Relaxed structures: Fm-3m Ni(110) on Pbcn CaB2O4(001)

6 cells of Ni(110) on 1 of CaB2O4(001), with [1-1-2] along [010]; the film is strained by +0.7% and −3.3% in the plane and +1.5% along its normal. The learned potential PET-MAD placed the film on the substrate, for up to three pairs of terminations. DFT then relaxed up to 6 Å on each side of the interface, with the rest of the substrate held and the rest of the film rigid, and the same atoms of each slab alone.

The interface (B24Ca12Ni60O48), relaxed in r2SCAN+rVV10:
144
Lattice="4.2764 0 0 0 11.6217 0 0 0 43.2" pbc="T T F"
O 1.143 0.951 6.641
B 1.548 2.208 6.615
O 2.939 2.421 6.641
O 0.8 3.383 6.642
B 3.686 3.597 6.613
O 3.28 4.854 6.635
Ca 3.379 0.091 7.38
Ca 1.238 5.715 7.377
O 0.584 8.207 7.574
O 2.722 9.221 7.577
B 3.49 8.093 7.881
B 1.351 9.335 7.884
O 3.035 6.958 8.38
O 0.894 10.467 8.385
O 3.296 1.006 9.452
O 1.158 4.804 9.451
B 2.865 2.239 9.674
B 0.726 3.57 9.672
O 1.483 2.417 9.814
O 3.622 3.392 9.814
Ca 3.125 5.844 10.403
Ca 0.986 11.585 10.405
O 3.606 8.224 11.1
O 1.468 9.208 11.105
B 0.714 8.051 11.204
B 2.852 9.381 11.205
O 1.151 6.813 11.364
O 3.289 10.62 11.364
O 0.988 1.002 12.503
O 3.126 4.809 12.503
B 1.423 2.235 12.704
B 3.561 3.575 12.704
O 2.809 2.413 12.835
O 0.671 3.398 12.835
Ca 3.301 0 13.459
Ca 1.163 5.811 13.459
O 0.671 8.224 14.083
O 2.809 9.209 14.083
B 3.561 8.046 14.214
B 1.423 9.386 14.214
O 3.126 6.813 14.416
O 0.988 10.62 14.416
O 3.289 1.002 15.555
O 1.151 4.809 15.555
B 2.853 2.235 15.756
B 0.715 3.575 15.756
O 1.467 2.413 15.887
O 3.605 3.398 15.887
Ca 0.975 0 16.511
Ca 3.114 5.811 16.511
O 3.605 8.224 17.135
O 1.467 9.209 17.135
B 0.715 8.046 17.266
B 2.853 9.386 17.266
O 1.151 6.813 17.468
O 3.289 10.62 17.468
O 0.977 0.982 18.631
O 3.113 4.795 18.605
B 1.407 2.221 18.816
B 3.545 3.56 18.806
O 2.792 2.4 18.936
O 0.654 3.381 18.941
Ca 1.132 5.795 19.547
Ca 3.289 0.001 19.576
O 0.606 8.228 20.157
O 2.743 9.203 20.151
B 3.499 8.044 20.301
B 1.363 9.381 20.318
O 3.067 6.809 20.51
O 0.937 10.606 20.595
O 1.139 4.803 21.645
O 3.28 1.054 21.66
B 2.835 2.274 21.918
B 0.693 3.587 21.915
O 1.446 2.429 22.074
O 3.583 3.434 22.059
Ca 1.002 0.056 22.63
Ca 3.061 5.823 22.598
O 3.596 8.285 22.948
B 0.658 8.079 23.284
O 1.46 9.226 23.294
B 2.863 9.402 23.312
O 1.056 6.813 23.43
O 3.299 10.664 23.413
Ni 0.62 6.829 25.389
Ni 3.409 10.806 25.376
Ni 0.577 1.131 25.523
Ni 2.006 3.017 25.459
Ni 3.436 4.907 25.527
Ni 1.961 8.844 25.49
Ni 2.717 1.092 26.617
Ni 1.3 4.93 26.631
Ni 2.737 6.879 26.599
Ni 4.12 8.831 26.608
Ni 1.266 10.783 26.616
Ni 4.144 3.024 26.653
Ni 0.588 6.89 27.82
Ni 1.992 8.831 27.847
Ni 3.416 10.77 27.825
Ni 0.568 1.082 27.901
Ni 2.006 3.016 27.886
Ni 3.438 4.963 27.911
Ni 2.712 1.075 29.113
Ni 4.14 3.02 29.13
Ni 1.295 4.966 29.117
Ni 2.717 6.903 29.103
Ni 4.137 8.831 29.1
Ni 1.287 10.763 29.109
Ni 0.577 1.079 30.344
Ni 2.003 3.02 30.34
Ni 3.429 4.963 30.346
Ni 0.578 6.899 30.332
Ni 2.003 8.831 30.334
Ni 3.426 10.765 30.334
Ni 2.716 1.084 31.572
Ni 4.141 3.021 31.572
Ni 1.291 4.958 31.572
Ni 2.716 6.895 31.572
Ni 4.141 8.832 31.572
Ni 1.291 10.769 31.572
Ni 0.578 1.084 32.816
Ni 2.003 3.021 32.816
Ni 3.429 4.958 32.816
Ni 0.578 6.895 32.816
Ni 2.003 8.832 32.816
Ni 3.429 10.769 32.816
Ni 2.716 1.084 34.06
Ni 4.141 3.021 34.06
Ni 1.291 4.958 34.06
Ni 2.716 6.895 34.06
Ni 4.141 8.832 34.06
Ni 1.291 10.769 34.06
Ni 0.578 1.084 35.304
Ni 2.003 3.021 35.304
Ni 3.429 4.958 35.304
Ni 0.578 6.895 35.304
Ni 2.003 8.832 35.304
Ni 3.429 10.769 35.304
Ni 2.716 1.084 36.548
Ni 4.141 3.021 36.548
Ni 1.291 4.958 36.548
Ni 2.716 6.895 36.548
Ni 4.141 8.832 36.548
Ni 1.291 10.769 36.548

The strained slab of Fm-3m Ni(110) alone (Ni60), relaxed in r2SCAN+rVV10:
60
Lattice="4.2764 0 0 0 11.6217 0 0 0 25.6" pbc="T T F"
Ni 0.578 1.085 7.333
Ni 2.003 3.022 7.333
Ni 3.429 4.959 7.333
Ni 0.578 6.895 7.333
Ni 2.003 8.832 7.333
Ni 3.429 10.769 7.333
Ni 2.716 1.085 8.458
Ni 4.141 3.022 8.458
Ni 1.291 4.958 8.458
Ni 2.716 6.895 8.458
Ni 4.141 8.832 8.458
Ni 1.29 10.769 8.458
Ni 0.578 1.085 9.703
Ni 2.003 3.022 9.703
Ni 3.429 4.958 9.703
Ni 0.578 6.895 9.703
Ni 2.003 8.832 9.703
Ni 3.429 10.769 9.703
Ni 2.716 1.085 10.957
Ni 4.141 3.022 10.957
Ni 1.29 4.958 10.957
Ni 2.716 6.895 10.957
Ni 4.141 8.832 10.957
Ni 1.29 10.769 10.957
Ni 0.578 1.085 12.18
Ni 2.003 3.022 12.18
Ni 3.429 4.958 12.18
Ni 0.578 6.895 12.18
Ni 2.003 8.832 12.18
Ni 3.429 10.769 12.18
Ni 2.716 1.085 13.422
Ni 4.141 3.022 13.422
Ni 1.291 4.959 13.422
Ni 2.716 6.895 13.422
Ni 4.141 8.832 13.422
Ni 1.291 10.769 13.422
Ni 0.578 1.085 14.666
Ni 2.003 3.022 14.666
Ni 3.429 4.959 14.666
Ni 0.578 6.895 14.666
Ni 2.003 8.832 14.666
Ni 3.429 10.769 14.666
Ni 2.716 1.085 15.911
Ni 4.141 3.022 15.911
Ni 1.291 4.959 15.911
Ni 2.716 6.895 15.911
Ni 4.141 8.832 15.911
Ni 1.291 10.769 15.911
Ni 0.578 1.085 17.155
Ni 2.003 3.022 17.155
Ni 3.429 4.959 17.155
Ni 0.578 6.895 17.155
Ni 2.003 8.832 17.155
Ni 3.429 10.769 17.155
Ni 2.716 1.085 18.399
Ni 4.141 3.022 18.399
Ni 1.291 4.959 18.399
Ni 2.716 6.895 18.399
Ni 4.141 8.832 18.399
Ni 1.291 10.769 18.399
